Relaxed point defects in CdBe4Te5 (I-4m2)

Each is one defect in a periodic cell, named by the atoms that it adds and removes. Nearby atoms may have rearranged, and its site needn't be the most stable one. Unless it was free, the lattice is the bulk crystal's, which may come from another functional.

One Te vacancy (Be36Cd9Te44), relaxed in r2SCAN+rVV10:
89
Lattice="12.2219 0 0 0 12.2219 0 -18.3328 -18.3328 14.8058" pbc="T T T"
Cd 0 8.148 0.034
Cd 0 0.683 0.379
Cd 0 3.391 0.379
Te 0 -1.854 1.767
Te 4.104 2.037 1.804
Te 8.118 2.037 1.804
Te 0 5.928 1.767
Te 4.075 -2.029 1.862
Te 8.147 -2.029 1.862
Te 4.075 6.103 1.862
Te 8.147 6.103 1.862
Be -2.006 -2.034 3.165
Be 2.006 -2.034 3.165
Be 6.111 -2.039 3.215
Be 6.111 2.037 3.215
Be -2.006 6.108 3.165
Be 2.006 6.108 3.165
Be 6.111 6.113 3.215
Be -2.395 2.037 3.429
Be 2.395 2.037 3.429
Te -2.011 -4.074 4.568
Te 2.011 -4.074 4.568
Te 6.111 -4.074 4.606
Te -2.02 -0.006 4.609
Te 2.02 -0.006 4.609
Te 6.111 0.003 4.611
Te -2.02 4.08 4.609
Te 2.02 4.08 4.609
Te 6.111 4.07 4.611
Be -4.059 -4.074 5.973
Be 0 -4.074 5.987
Be 4.059 -4.074 5.973
Be -4.087 0 6.017
Be 0 0.024 6.037
Be 4.087 0 6.017
Be -4.087 4.074 6.017
Be 0 4.05 6.037
Be 4.087 4.074 6.017
Te -8.155 -6.104 7.377
Te -4.067 -6.104 7.377
Te 0 -6.111 7.387
Te -8.155 -2.044 7.377
Te -4.067 -2.044 7.377
Te 0 -2.037 7.387
Te -8.15 2.037 7.398
Te -4.072 2.037 7.398
Te 0 2.037 7.432
Be -10.169 -10.185 8.818
Be -6.111 -10.185 8.794
Be -2.053 -10.185 8.818
Be -10.182 -6.107 8.787
Be -6.111 -6.099 8.775
Be -2.04 -6.107 8.787
Be -10.182 -2.041 8.787
Be -6.111 -2.048 8.775
Be -2.04 -2.041 8.787
Te -10.169 -12.235 10.186
Te -6.111 -12.23 10.161
Te -2.053 -12.235 10.186
Te -10.169 -8.135 10.186
Te -6.111 -8.14 10.161
Te -2.053 -8.135 10.186
Te -10.174 -4.074 10.174
Te -6.111 -4.074 10.164
Te -2.047 -4.074 10.174
Be -12.222 -4.074 11.543
Be -8.124 -12.258 11.6
Be -4.097 -12.258 11.6
Be -12.222 -12.229 11.556
Be -12.222 -8.141 11.556
Be -8.124 -8.112 11.6
Be -4.097 -8.112 11.6
Be -8.149 -4.074 11.605
Be -4.073 -4.074 11.605
Te -12.222 -14.264 12.91
Te -12.222 -10.185 12.908
Te -8.128 -10.185 12.916
Te -4.094 -10.185 12.916
Te -12.222 -6.106 12.91
Te -8.009 -14.276 12.98
Te -4.213 -14.276 12.98
Te -8.009 -6.093 12.98
Te -4.213 -6.093 12.98
Cd -14.319 -14.211 14.72
Cd -10.124 -14.211 14.72
Cd -14.319 -6.159 14.72
Cd -10.124 -6.159 14.72
Cd -14.27 -10.185 14.781
Cd -10.173 -10.185 14.781
